Relaxed structures from a DFT study of an adatom of Si on free-standing monolayer 2H-WSe2

They can include metastable forms and reference structures, such as a clean host or a free molecule. Learned potentials proposed many of the starting structures, and made any amorphous part.

A slab (Se72SiW36, charge +2), relaxed in r2SCAN+rVV10:
109
Lattice="19.7951 0 0 -9.8975 17.143 0 0 0 19" pbc="T T F"
Se 9.894 1.907 7.131
Se 13.197 1.906 7.115
Se 16.5 1.907 7.131
Se -1.65 4.757 7.13
Se 8.249 4.757 7.131
Se 11.548 4.762 7.112
Se 14.847 4.762 7.111
Se -3.3 7.618 7.115
Se 0 7.614 7.123
Se 3.3 7.602 7.135
Se 6.599 7.614 7.123
Se 9.899 7.618 7.115
Se 13.197 7.619 7.112
Se -4.952 10.478 7.131
Se -1.654 10.478 7.123
Se 1.648 10.475 7.122
Se 4.952 10.475 7.121
Se 8.253 10.478 7.123
Se 11.552 10.478 7.131
Se -0.014 13.342 7.135
Se 3.3 13.336 7.122
Se 6.614 13.342 7.135
Se 1.646 16.193 7.123
Se 4.953 16.193 7.123
Se 0.002 1.904 7.158
Se 3.3 1.875 7.246
Se 6.598 1.904 7.158
Se 1.647 4.74 7.159
Se 4.952 4.74 7.159
Se -6.598 13.335 7.158
Se -3.319 13.342 7.16
Se 9.919 13.342 7.16
Se -8.221 16.205 7.246
Se -4.974 16.205 7.247
Se -1.667 16.204 7.16
Se 8.266 16.204 7.159
W 9.908 0.007 8.802
W 13.197 0.004 8.786
W 16.486 0.007 8.802
W 8.259 2.863 8.815
W 11.552 2.862 8.785
W 14.842 2.862 8.785
W 18.135 2.863 8.815
W -0.011 5.719 8.802
W 3.3 5.705 8.817
W 6.61 5.719 8.802
W 9.905 5.716 8.785
W 13.197 5.714 8.778
W 16.489 5.716 8.785
W -1.652 8.569 8.786
W 1.647 8.569 8.79
W 4.952 8.569 8.79
W 8.252 8.569 8.786
W 11.55 8.565 8.785
W 14.845 8.565 8.785
W -3.3 11.416 8.802
W -0.003 11.427 8.79
W 3.3 11.429 8.786
W 6.602 11.427 8.79
W 9.899 11.416 8.802
W 13.197 11.416 8.815
W -1.657 14.29 8.818
W 1.65 14.289 8.79
W 4.95 14.289 8.79
W 8.256 14.29 8.817
W -0.02 0.04 8.853
W 3.3 0 8.944
W 6.619 0.04 8.853
W 1.605 2.855 8.853
W 4.994 2.854 8.853
W -8.223 14.248 8.853
W -4.973 14.248 8.853
Se -0.052 1.935 10.528
Se 6.652 1.935 10.529
Se 9.924 1.914 10.467
Se 13.197 1.909 10.452
Se 16.47 1.914 10.467
Se -1.67 4.78 10.467
Se 1.626 4.797 10.487
Se 4.973 4.797 10.487
Se 8.269 4.78 10.467
Se 11.555 4.766 10.451
Se 14.84 4.766 10.45
Se -3.302 7.617 10.452
Se -0.006 7.63 10.46
Se 3.3 7.629 10.463
Se 6.605 7.63 10.46
Se 9.902 7.617 10.452
Se 13.197 7.61 10.45
Se -4.943 10.449 10.467
Se 11.542 10.449 10.467
Se -1.643 10.465 10.46
Se 1.652 10.477 10.454
Se 4.948 10.477 10.454
Se 8.242 10.465 10.46
Se -6.598 13.272 10.529
Se -3.28 13.295 10.488
Se 0.009 13.328 10.463
Se 3.3 13.331 10.454
Se 6.59 13.328 10.463
Se 9.879 13.295 10.487
Se -1.607 16.194 10.488
Se 1.663 16.19 10.46
Se 4.937 16.191 10.46
Se 8.206 16.194 10.487
Se 3.3 2.043 10.56
Se -8.367 16.121 10.561
Se -4.828 16.121 10.56
Si 3.3 0 11.888

A slab (Se72SiW36, net moment 2 μB), relaxed in r2SCAN+rVV10:
109
Lattice="19.7951 0 0 -9.8975 17.143 0 0 0 19" pbc="T T F"
Se -0.002 1.913 6.669
Se 3.302 1.913 6.668
Se 6.599 1.905 6.68
Se 9.898 1.905 6.678
Se 13.196 1.905 6.678
Se 16.496 1.905 6.68
Se -1.65 4.764 6.679
Se 1.65 4.761 6.683
Se 4.95 4.764 6.679
Se 8.248 4.762 6.678
Se 11.547 4.762 6.679
Se 14.846 4.762 6.678
Se -3.298 7.619 6.68
Se 0.001 7.619 6.681
Se 3.299 7.619 6.681
Se 6.598 7.62 6.68
Se 9.897 7.619 6.678
Se 13.197 7.619 6.678
Se -4.947 10.474 6.679
Se -1.649 10.476 6.681
Se 1.65 10.476 6.682
Se 4.949 10.476 6.681
Se 8.247 10.474 6.679
Se 11.547 10.476 6.68
Se -6.592 13.327 6.669
Se -3.3 13.334 6.683
Se 0 13.333 6.681
Se 3.299 13.333 6.681
Se 6.6 13.334 6.683
Se 9.892 13.327 6.669
Se -8.248 16.191 6.7
Se -4.94 16.189 6.669
Se -1.647 16.19 6.679
Se 1.65 16.19 6.68
Se 4.946 16.19 6.679
Se 8.24 16.189 6.669
W 3.33 0.018 8.334
W 9.898 0.001 8.344
W 13.197 0.001 8.344
W 19.765 0.018 8.334
W 1.65 2.849 8.343
W -1.647 2.86 8.342
W 4.946 2.86 8.342
W 8.249 2.858 8.343
W 11.547 2.857 8.344
W 14.845 2.858 8.343
W -3.3 5.714 8.344
W -0.002 5.715 8.345
W 3.301 5.715 8.346
W 6.599 5.714 8.344
W 9.897 5.714 8.344
W 13.197 5.714 8.344
W -4.949 8.571 8.344
W -1.649 8.572 8.346
W 1.65 8.571 8.347
W 4.948 8.572 8.346
W 8.249 8.571 8.344
W 11.547 8.57 8.343
W -6.595 11.43 8.343
W -3.3 11.427 8.346
W 0 11.429 8.347
W 3.3 11.429 8.347
W 6.599 11.427 8.346
W 9.894 11.43 8.343
W -4.956 14.29 8.344
W -1.648 14.287 8.346
W 1.65 14.285 8.346
W 4.948 14.287 8.346
W 8.255 14.29 8.343
W 11.547 14.251 8.334
W -3.298 17.139 8.342
W 6.598 17.139 8.342
Se -0.003 1.906 10.014
Se 3.303 1.906 10.014
Se 6.599 1.905 10.006
Se 9.898 1.905 10.009
Se 13.197 1.905 10.009
Se 16.496 1.905 10.006
Se -1.651 4.762 10.01
Se 1.65 4.758 10.007
Se 4.95 4.762 10.01
Se 8.249 4.762 10.009
Se 11.547 4.762 10.008
Se 14.846 4.762 10.009
Se -3.3 7.619 10.01
Se 0 7.618 10.012
Se 3.3 7.618 10.012
Se 6.599 7.619 10.01
Se 9.898 7.619 10.009
Se 13.196 7.619 10.009
Se -4.949 10.475 10.01
Se -1.65 10.476 10.012
Se 1.65 10.476 10.011
Se 4.95 10.477 10.012
Se 8.249 10.475 10.01
Se 11.547 10.476 10.006
Se -6.599 13.33 10.014
Se -3.303 13.336 10.007
Se 0 13.334 10.012
Se 3.3 13.334 10.012
Se 6.602 13.336 10.007
Se 9.898 13.33 10.014
Se -8.248 16.191 9.97
Se -4.946 16.193 10.014
Se -1.649 16.192 10.01
Se 1.65 16.191 10.01
Se 4.948 16.192 10.01
Se 8.246 16.193 10.014
Si -8.247 16.197 12.332

A slab (Se72SiW36), relaxed in r2SCAN+rVV10:
109
Lattice="19.7951 0 0 -9.8975 17.143 0 0 0 19" pbc="T T F"
Se 3.313 1.912 6.896
Se 6.603 1.905 6.923
Se 9.904 1.905 6.925
Se 13.204 1.908 6.934
Se 16.504 1.906 6.946
Se 1.647 4.759 6.941
Se 4.952 4.765 6.923
Se 8.255 4.766 6.921
Se 11.555 4.765 6.932
Se 14.852 4.762 6.946
Se -3.298 7.616 6.95
Se 3.297 7.62 6.93
Se 6.602 7.624 6.925
Se 9.904 7.623 6.932
Se 13.201 7.621 6.943
Se -1.654 10.473 6.945
Se 1.645 10.473 6.936
Se 4.95 10.478 6.929
Se 8.254 10.48 6.934
Se 11.551 10.48 6.947
Se -3.311 13.335 6.95
Se -0.005 13.33 6.935
Se 3.298 13.332 6.929
Se 6.603 13.334 6.933
Se 9.903 13.339 6.946
Se -4.951 16.188 6.94
Se -1.649 16.187 6.929
Se 1.652 16.19 6.929
Se 4.952 16.193 6.933
Se 8.258 16.196 6.935
Se 0.006 1.899 6.985
Se -1.653 4.749 6.956
Se -0.004 7.608 6.95
Se -4.95 10.478 6.95
Se -6.611 13.336 6.956
Se -8.249 16.197 6.985
W 6.605 0.004 8.593
W 9.899 0 8.592
W 13.197 0.001 8.596
W 3.319 0.065 8.597
W 1.716 2.84 8.598
W 4.946 2.855 8.586
W 8.254 2.862 8.586
W 11.55 2.858 8.594
W 14.847 2.855 8.61
W 18.127 2.853 8.627
W -3.299 5.713 8.617
W -0.004 5.701 8.617
W 3.306 5.717 8.594
W 6.606 5.716 8.586
W 9.9 5.715 8.593
W 13.198 5.715 8.606
W -4.949 8.571 8.613
W -1.65 8.57 8.614
W 1.652 8.569 8.603
W 4.95 8.571 8.592
W 8.25 8.572 8.595
W 11.548 8.571 8.606
W -6.599 11.428 8.618
W -3.3 11.428 8.614
W -0.001 11.427 8.604
W 3.299 11.428 8.595
W 6.6 11.427 8.596
W 9.896 11.43 8.61
W -4.962 14.288 8.617
W -1.649 14.288 8.602
W 1.65 14.285 8.595
W 4.947 14.284 8.594
W 8.245 14.292 8.605
W 11.534 14.27 8.627
W 6.602 17.137 8.605
W 9.868 17.125 8.64
Se 0.042 1.919 10.326
Se 3.317 1.914 10.301
Se 6.605 1.913 10.252
Se 9.897 1.906 10.255
Se 13.19 1.902 10.265
Se 16.483 1.893 10.285
Se -1.656 4.764 10.289
Se 1.671 4.756 10.264
Se 4.959 4.762 10.253
Se 8.25 4.762 10.254
Se 11.543 4.76 10.263
Se 14.841 4.76 10.276
Se -3.3 7.621 10.28
Se 0.006 7.615 10.273
Se 3.306 7.618 10.262
Se 6.6 7.617 10.256
Se 9.895 7.616 10.263
Se 13.194 7.617 10.274
Se -4.947 10.474 10.28
Se -1.646 10.478 10.276
Se 1.653 10.477 10.265
Se 4.949 10.475 10.259
Se 8.242 10.472 10.266
Se 11.544 10.472 10.277
Se -6.599 13.326 10.289
Se -3.299 13.34 10.273
Se 0.002 13.336 10.265
Se 3.298 13.332 10.26
Se 6.591 13.33 10.264
Se 9.882 13.328 10.285
Se -8.213 16.22 10.326
Se -4.942 16.211 10.263
Se -1.646 16.196 10.262
Se 1.649 16.191 10.258
Se 4.942 16.186 10.264
Se 8.222 16.176 10.286
Si 0.781 0.45 12.104

A slab (Se72SiW36), relaxed in r2SCAN+rVV10:
109
Lattice="19.7951 0 0 -9.8975 17.143 0 0 0 19" pbc="T T F"
Se -0.011 1.911 6.896
Se 6.594 1.904 6.948
Se 9.894 1.906 6.937
Se 13.193 1.903 6.929
Se 16.494 1.904 6.925
Se -1.65 4.764 6.925
Se 1.655 4.759 6.941
Se 8.246 4.76 6.947
Se 11.544 4.763 6.935
Se 14.842 4.764 6.925
Se -3.3 7.622 6.928
Se 0.005 7.619 6.931
Se 3.306 7.607 6.949
Se 6.601 7.614 6.949
Se 9.897 7.619 6.943
Se 13.194 7.621 6.935
Se -4.951 10.478 6.936
Se -1.647 10.476 6.932
Se 1.657 10.472 6.936
Se 4.956 10.472 6.944
Se 8.253 10.476 6.948
Se 11.547 10.478 6.947
Se -6.6 13.337 6.947
Se -3.3 13.333 6.935
Se 0.004 13.331 6.931
Se 3.306 13.329 6.937
Se 6.612 13.334 6.949
Se -4.954 16.194 6.934
Se -1.649 16.191 6.936
Se 1.65 16.189 6.932
Se 4.951 16.186 6.931
Se 8.253 16.188 6.94
Se 3.297 1.898 6.984
Se 4.956 4.747 6.955
Se 9.913 13.334 6.955
Se -8.243 16.195 6.984
W 9.9 0 8.599
W 13.199 -0.001 8.595
W 16.493 0.002 8.595
W -0.016 0.063 8.597
W 1.587 2.839 8.597
W -1.643 2.853 8.587
W 4.971 2.852 8.627
W 8.251 2.853 8.612
W 11.548 2.856 8.598
W 14.844 2.86 8.589
W -0.004 5.716 8.595
W 3.307 5.699 8.616
W 6.601 5.712 8.617
W 9.9 5.713 8.607
W 13.197 5.714 8.597
W 16.492 5.715 8.589
W -4.948 8.571 8.598
W -1.648 8.57 8.595
W 1.65 8.568 8.603
W 4.952 8.569 8.612
W 8.251 8.569 8.612
W 11.549 8.57 8.607
W -6.594 11.428 8.611
W -3.298 11.426 8.599
W 0.004 11.427 8.597
W 3.304 11.426 8.604
W 6.602 11.427 8.612
W 9.901 11.427 8.616
W -8.232 14.269 8.626
W -4.943 14.29 8.606
W -1.644 14.282 8.597
W 1.653 14.283 8.598
W 4.952 14.287 8.603
W 8.264 14.286 8.615
W -6.565 17.123 8.638
W -3.301 17.135 8.606
Se -0.013 1.912 10.3
Se 3.259 1.916 10.326
Se 6.613 1.892 10.286
Se 9.906 1.9 10.268
Se 13.201 1.905 10.259
Se 16.494 1.911 10.254
Se -1.656 4.761 10.254
Se 1.632 4.755 10.263
Se 4.958 4.763 10.289
Se 8.255 4.759 10.277
Se 11.553 4.759 10.266
Se 14.848 4.761 10.257
Se -3.297 7.615 10.259
Se -0.003 7.617 10.264
Se 3.297 7.614 10.272
Se 6.602 7.62 10.279
Se 9.903 7.616 10.275
Se 13.202 7.615 10.266
Se -4.941 10.47 10.268
Se -1.646 10.473 10.261
Se 1.65 10.475 10.266
Se 4.949 10.476 10.275
Se 8.249 10.473 10.279
Se 11.553 10.471 10.277
Se -6.58 13.326 10.285
Se -3.29 13.329 10.266
Se 0.004 13.331 10.263
Se 3.301 13.333 10.266
Se 6.602 13.338 10.272
Se 9.901 13.324 10.288
Se -8.278 16.219 10.325
Se -4.922 16.174 10.287
Se -1.641 16.184 10.266
Se 1.654 16.189 10.262
Se 4.95 16.194 10.264
Se 8.246 16.209 10.263
Si 2.516 0.45 12.104

A slab (Se72SiW36, charge +1, net moment 1 μB), relaxed in r2SCAN+rVV10:
109
Lattice="19.7951 0 0 -9.8975 17.143 0 0 0 19" pbc="T T F"
Se 9.895 1.906 6.943
Se 13.194 1.905 6.935
Se 16.494 1.905 6.942
Se -1.652 4.763 6.942
Se 8.247 4.76 6.95
Se 11.544 4.763 6.936
Se 14.843 4.763 6.933
Se -3.301 7.621 6.935
Se 0.001 7.618 6.941
Se 6.6 7.615 6.949
Se 9.897 7.619 6.942
Se 13.194 7.62 6.936
Se -4.952 10.477 6.943
Se -1.65 10.477 6.938
Se 1.653 10.473 6.941
Se 4.954 10.473 6.946
Se 8.252 10.477 6.949
Se 11.548 10.478 6.95
Se -3.305 13.336 6.95
Se -0.001 13.334 6.94
Se 3.304 13.332 6.941
Se -1.655 16.194 6.95
Se 1.648 16.19 6.938
Se 4.95 16.19 6.941
Se -0.005 1.908 6.954
Se 3.298 1.896 7.016
Se 6.598 1.905 6.959
Se 4.953 4.747 6.966
Se 1.649 4.755 6.962
Se 3.303 7.606 6.954
Se -6.599 13.333 6.959
Se 6.611 13.336 6.954
Se 9.912 13.336 6.966
Se -8.241 16.196 7.016
Se -4.966 16.2 6.98
Se 8.254 16.194 6.962
W 6.604 0.005 8.628
W 9.901 0.001 8.608
W 13.195 0.001 8.603
W 16.488 0.004 8.614
W 19.77 0.035 8.64
W 1.607 2.86 8.641
W 4.982 2.856 8.645
W 8.255 2.857 8.62
W 11.548 2.859 8.603
W 14.84 2.861 8.601
W 18.135 2.863 8.616
W -0.008 5.719 8.614
W 3.301 5.705 8.629
W 6.604 5.716 8.621
W 9.9 5.715 8.609
W 13.195 5.715 8.601
W 16.489 5.717 8.601
W -1.651 8.572 8.603
W 1.649 8.569 8.61
W 4.952 8.569 8.614
W 8.251 8.57 8.612
W 11.548 8.568 8.609
W 14.845 8.569 8.603
W -6.595 11.422 8.62
W -3.299 11.425 8.608
W 0.001 11.427 8.604
W 3.302 11.427 8.607
W 6.602 11.427 8.614
W 9.899 11.423 8.621
W -8.231 14.257 8.645
W -4.95 14.278 8.629
W -1.648 14.285 8.611
W 1.651 14.285 8.604
W 4.95 14.287 8.61
W 8.257 14.289 8.629
W -6.583 17.134 8.679
Se -0.04 1.927 10.313
Se 6.631 1.903 10.305
Se 9.911 1.904 10.276
Se 13.195 1.906 10.268
Se 16.477 1.912 10.276
Se 3.28 1.966 10.325
Se -1.666 4.774 10.276
Se 1.631 4.783 10.293
Se 4.964 4.778 10.297
Se 8.26 4.766 10.283
Se 11.552 4.762 10.27
Se 14.841 4.764 10.267
Se -3.302 7.619 10.268
Se -0.006 7.627 10.275
Se 3.299 7.623 10.281
Se 6.603 7.624 10.282
Se 9.902 7.616 10.276
Se 13.199 7.615 10.27
Se -4.941 10.464 10.276
Se -1.647 10.474 10.27
Se 1.65 10.477 10.272
Se 4.948 10.477 10.277
Se 8.246 10.469 10.282
Se 11.549 10.463 10.283
Se -6.581 13.306 10.305
Se -3.287 13.321 10.281
Se 0.005 13.33 10.271
Se 3.299 13.333 10.272
Se 6.595 13.332 10.281
Se 9.891 13.312 10.297
Se -8.31 16.177 10.323
Se -4.904 16.165 10.31
Se -1.633 16.186 10.28
Se 1.653 16.189 10.27
Se 4.939 16.192 10.275
Se 8.221 16.196 10.293
Si 2.712 0.337 12.067

A slab (Se72SiW36, charge +2), relaxed in HSE06:
109
Lattice="19.7233 0 0 -9.8616 17.0809 0 0 0 19" pbc="T T F"
Se 9.859 1.9 7.131
Se 13.15 1.899 7.116
Se 16.441 1.9 7.131
Se -1.643 4.74 7.131
Se 8.219 4.74 7.131
Se 11.506 4.745 7.112
Se 14.793 4.745 7.112
Se -3.287 7.591 7.116
Se 0.001 7.587 7.123
Se 3.288 7.575 7.135
Se 6.575 7.587 7.123
Se 9.863 7.591 7.116
Se 13.15 7.592 7.112
Se -4.934 10.441 7.131
Se -1.647 10.441 7.123
Se 1.642 10.437 7.122
Se 4.934 10.437 7.122
Se 8.223 10.441 7.123
Se 11.51 10.441 7.131
Se -0.014 13.294 7.135
Se 3.288 13.288 7.122
Se 6.59 13.294 7.135
Se 1.641 16.134 7.123
Se 4.936 16.134 7.123
Se 0.003 1.897 7.16
Se 3.288 1.865 7.248
Se 6.574 1.897 7.159
Se 1.642 4.722 7.16
Se 4.935 4.722 7.16
Se -6.573 13.288 7.16
Se -3.307 13.294 7.16
Se 9.883 13.294 7.16
Se -8.189 16.148 7.248
Se -4.958 16.148 7.248
Se -1.661 16.146 7.16
Se 8.237 16.146 7.16
W 9.872 0.007 8.799
W 13.15 0.003 8.783
W 16.427 0.007 8.799
W 8.229 2.853 8.811
W 11.511 2.852 8.782
W 14.789 2.852 8.782
W 18.07 2.853 8.811
W -0.009 5.699 8.799
W 3.288 5.684 8.814
W 6.586 5.699 8.799
W 9.869 5.695 8.782
W 13.15 5.694 8.775
W 16.431 5.695 8.782
W -1.645 8.539 8.783
W 1.642 8.539 8.787
W 4.934 8.539 8.787
W 8.222 8.539 8.783
W 11.508 8.534 8.782
W 14.791 8.534 8.782
W -3.287 11.376 8.799
W -0.002 11.386 8.788
W 3.288 11.388 8.783
W 6.578 11.386 8.788
W 9.863 11.376 8.799
W 13.15 11.376 8.811
W -1.651 14.239 8.815
W 1.644 14.237 8.788
W 4.932 14.237 8.788
W 8.227 14.239 8.815
W -0.018 0.039 8.851
W 3.288 0 8.945
W 6.595 0.039 8.851
W 1.602 2.844 8.851
W 4.975 2.844 8.851
W -8.193 14.198 8.851
W -4.954 14.198 8.851
Se 13.15 1.902 10.445
Se 11.513 4.749 10.444
Se 14.786 4.749 10.444
Se -3.289 7.59 10.445
Se 9.866 7.59 10.445
Se 13.15 7.583 10.444
Se 1.646 10.439 10.448
Se 4.93 10.439 10.448
Se 3.288 13.283 10.448
Se -0.053 1.929 10.521
Se 6.629 1.929 10.521
Se 9.889 1.907 10.46
Se 16.411 1.907 10.46
Se -1.663 4.763 10.46
Se 1.621 4.781 10.481
Se 4.956 4.781 10.481
Se 8.24 4.763 10.46
Se -0.005 7.603 10.453
Se 3.288 7.602 10.456
Se 6.582 7.603 10.453
Se -4.924 10.412 10.46
Se -1.636 10.427 10.453
Se 8.212 10.427 10.454
Se 11.501 10.412 10.461
Se -6.573 13.223 10.521
Se -3.267 13.247 10.481
Se 9.843 13.247 10.482
Se 0.01 13.28 10.457
Se 6.566 13.28 10.457
Se -1.6 16.135 10.481
Se 1.658 16.132 10.453
Se 4.919 16.132 10.453
Se 8.176 16.135 10.481
Se 3.288 2.038 10.556
Se -8.338 16.062 10.556
Se -4.808 16.062 10.556
Si 3.289 0 11.888

A slab (Se72SiW36, charge +1, net moment 1 μB), relaxed in HSE06:
109
Lattice="19.7233 0 0 -9.8616 17.0809 0 0 0 19" pbc="T T F"
Se -0.006 1.901 6.948
Se 9.86 1.9 6.938
Se 13.147 1.898 6.932
Se 16.433 1.899 6.939
Se -1.646 4.746 6.939
Se 8.217 4.744 6.944
Se 11.503 4.746 6.933
Se 14.789 4.747 6.93
Se -3.289 7.593 6.932
Se 0.001 7.591 6.937
Se 3.29 7.58 6.949
Se 6.576 7.589 6.944
Se 9.861 7.592 6.938
Se 13.146 7.593 6.933
Se -4.934 10.439 6.938
Se -1.644 10.439 6.934
Se 1.647 10.435 6.937
Se 4.935 10.436 6.942
Se 8.221 10.439 6.944
Se 11.505 10.44 6.944
Se -3.293 13.288 6.944
Se 0 13.285 6.936
Se 3.292 13.284 6.937
Se 6.586 13.288 6.949
Se -1.648 16.136 6.944
Se 1.643 16.132 6.934
Se 4.931 16.131 6.937
Se 3.286 1.89 7.007
Se 6.574 1.899 6.952
Se 1.642 4.739 6.957
Se 4.935 4.731 6.961
Se -6.576 13.285 6.953
Se 9.875 13.288 6.96
Se -8.211 16.137 7.007
Se -4.948 16.142 6.972
Se 8.222 16.136 6.957
W 6.58 0.005 8.618
W 9.865 0.002 8.6
W 13.147 0.001 8.596
W 16.428 0.004 8.606
W 19.7 0.033 8.63
W 4.963 2.846 8.635
W 8.225 2.847 8.611
W 11.506 2.849 8.596
W 1.604 2.85 8.63
W 14.787 2.851 8.595
W 18.07 2.853 8.608
W -0.007 5.699 8.606
W 3.289 5.685 8.62
W 6.58 5.696 8.612
W 9.864 5.694 8.601
W 13.147 5.695 8.595
W 16.43 5.697 8.595
W -1.645 8.541 8.596
W 1.643 8.539 8.602
W 4.934 8.539 8.606
W 8.221 8.539 8.604
W 11.506 8.538 8.601
W 14.791 8.539 8.596
W -6.572 11.381 8.611
W -3.287 11.384 8.6
W 0.001 11.386 8.597
W 3.289 11.386 8.6
W 6.577 11.386 8.606
W 9.862 11.382 8.612
W -8.202 14.207 8.635
W -4.932 14.227 8.618
W -1.642 14.233 8.602
W 1.645 14.234 8.597
W 4.932 14.236 8.602
W 8.226 14.237 8.62
W -6.561 17.073 8.667
Se -0.037 1.919 10.3
Se 6.607 1.896 10.291
Se 9.874 1.897 10.265
Se 13.147 1.899 10.258
Se 16.419 1.905 10.265
Se 3.269 1.957 10.305
Se 8.229 4.749 10.27
Se 11.509 4.745 10.26
Se 14.788 4.748 10.258
Se -1.658 4.756 10.265
Se 1.626 4.765 10.28
Se 4.946 4.761 10.284
Se -3.289 7.592 10.258
Se -0.006 7.6 10.264
Se 3.287 7.595 10.269
Se 6.579 7.597 10.27
Se 9.865 7.589 10.265
Se 13.15 7.588 10.26
Se -4.924 10.428 10.265
Se -1.641 10.437 10.26
Se 1.643 10.439 10.261
Se 4.93 10.439 10.266
Se 8.216 10.432 10.27
Se 11.507 10.427 10.27
Se -6.557 13.258 10.291
Se -3.276 13.274 10.268
Se 0.004 13.283 10.26
Se 3.286 13.285 10.261
Se 6.571 13.284 10.269
Se 9.855 13.264 10.284
Se -8.278 16.118 10.305
Se -4.889 16.108 10.295
Se -1.628 16.128 10.268
Se 1.646 16.131 10.26
Se 4.921 16.133 10.264
Se 8.191 16.137 10.28
Si 2.704 0.339 12.07

A slab (Se72SiW36, net moment 2 μB), relaxed in HSE06:
109
Lattice="19.7233 0 0 -9.8616 17.0809 0 0 0 19" pbc="T T F"
Se -0.002 1.905 6.66
Se 3.289 1.905 6.66
Se 6.574 1.898 6.669
Se 9.862 1.898 6.667
Se 13.149 1.898 6.667
Se 16.437 1.898 6.669
Se -1.644 4.747 6.668
Se 1.644 4.743 6.672
Se 4.932 4.747 6.668
Se 8.218 4.745 6.667
Se 11.505 4.745 6.667
Se 14.793 4.745 6.667
Se -3.286 7.592 6.669
Se 0.001 7.592 6.669
Se 3.287 7.592 6.67
Se 6.574 7.592 6.669
Se 9.862 7.591 6.667
Se 13.149 7.591 6.667
Se -4.929 10.437 6.668
Se -1.643 10.438 6.669
Se 1.644 10.438 6.671
Se 4.931 10.439 6.67
Se 8.217 10.437 6.668
Se 11.505 10.439 6.669
Se -6.569 13.28 6.66
Se -3.288 13.286 6.672
Se 0 13.285 6.669
Se 3.287 13.285 6.669
Se 6.576 13.286 6.672
Se 9.857 13.28 6.66
Se -8.218 16.132 6.689
Se -4.924 16.13 6.66
Se -1.641 16.131 6.668
Se 1.644 16.131 6.669
Se 4.929 16.131 6.668
Se 8.211 16.13 6.66
W 3.314 0.016 8.323
W 9.862 0.001 8.33
W 13.149 0.001 8.33
W 19.696 0.016 8.323
W -1.641 2.849 8.329
W 1.644 2.84 8.33
W 4.928 2.849 8.329
W 8.219 2.847 8.329
W 11.505 2.847 8.329
W 14.791 2.847 8.329
W -3.288 5.693 8.33
W -0.002 5.694 8.331
W 3.289 5.694 8.331
W 6.575 5.693 8.33
W 9.862 5.694 8.329
W 13.149 5.694 8.329
W -4.931 8.54 8.33
W -1.643 8.541 8.331
W 1.644 8.54 8.332
W 4.93 8.541 8.331
W 8.219 8.54 8.33
W 11.505 8.539 8.329
W -6.571 11.388 8.329
W -3.288 11.386 8.331
W 0 11.387 8.332
W 3.288 11.388 8.332
W 6.575 11.386 8.331
W 9.858 11.388 8.329
W -4.937 14.238 8.33
W -1.642 14.235 8.331
W 1.644 14.233 8.331
W 4.93 14.235 8.331
W 8.224 14.238 8.33
W 11.505 14.203 8.323
W -3.286 17.078 8.329
W 6.574 17.077 8.329
Se -0.003 1.9 9.997
Se 3.291 1.9 9.997
Se 6.575 1.898 9.989
Se 9.862 1.899 9.991
Se 13.149 1.899 9.991
Se 16.436 1.898 9.989
Se -1.645 4.745 9.992
Se 1.644 4.742 9.99
Se 4.932 4.745 9.992
Se 8.219 4.744 9.991
Se 11.505 4.745 9.99
Se 14.792 4.744 9.991
Se -3.288 7.591 9.991
Se 0 7.591 9.993
Se 3.287 7.591 9.993
Se 6.575 7.591 9.991
Se 9.862 7.591 9.991
Se 13.148 7.591 9.991
Se -4.931 10.437 9.992
Se -1.644 10.438 9.993
Se 1.644 10.438 9.993
Se 4.931 10.438 9.993
Se 8.218 10.437 9.992
Se 11.505 10.438 9.989
Se -6.574 13.281 9.997
Se -3.29 13.287 9.99
Se 0 13.285 9.993
Se 3.288 13.285 9.993
Se 6.577 13.287 9.99
Se 9.862 13.281 9.997
Se -8.218 16.132 9.957
Se -4.927 16.134 9.997
Se -1.642 16.133 9.992
Se 1.644 16.133 9.991
Se 4.93 16.133 9.992
Se 8.215 16.134 9.997
Si -8.218 16.133 12.34
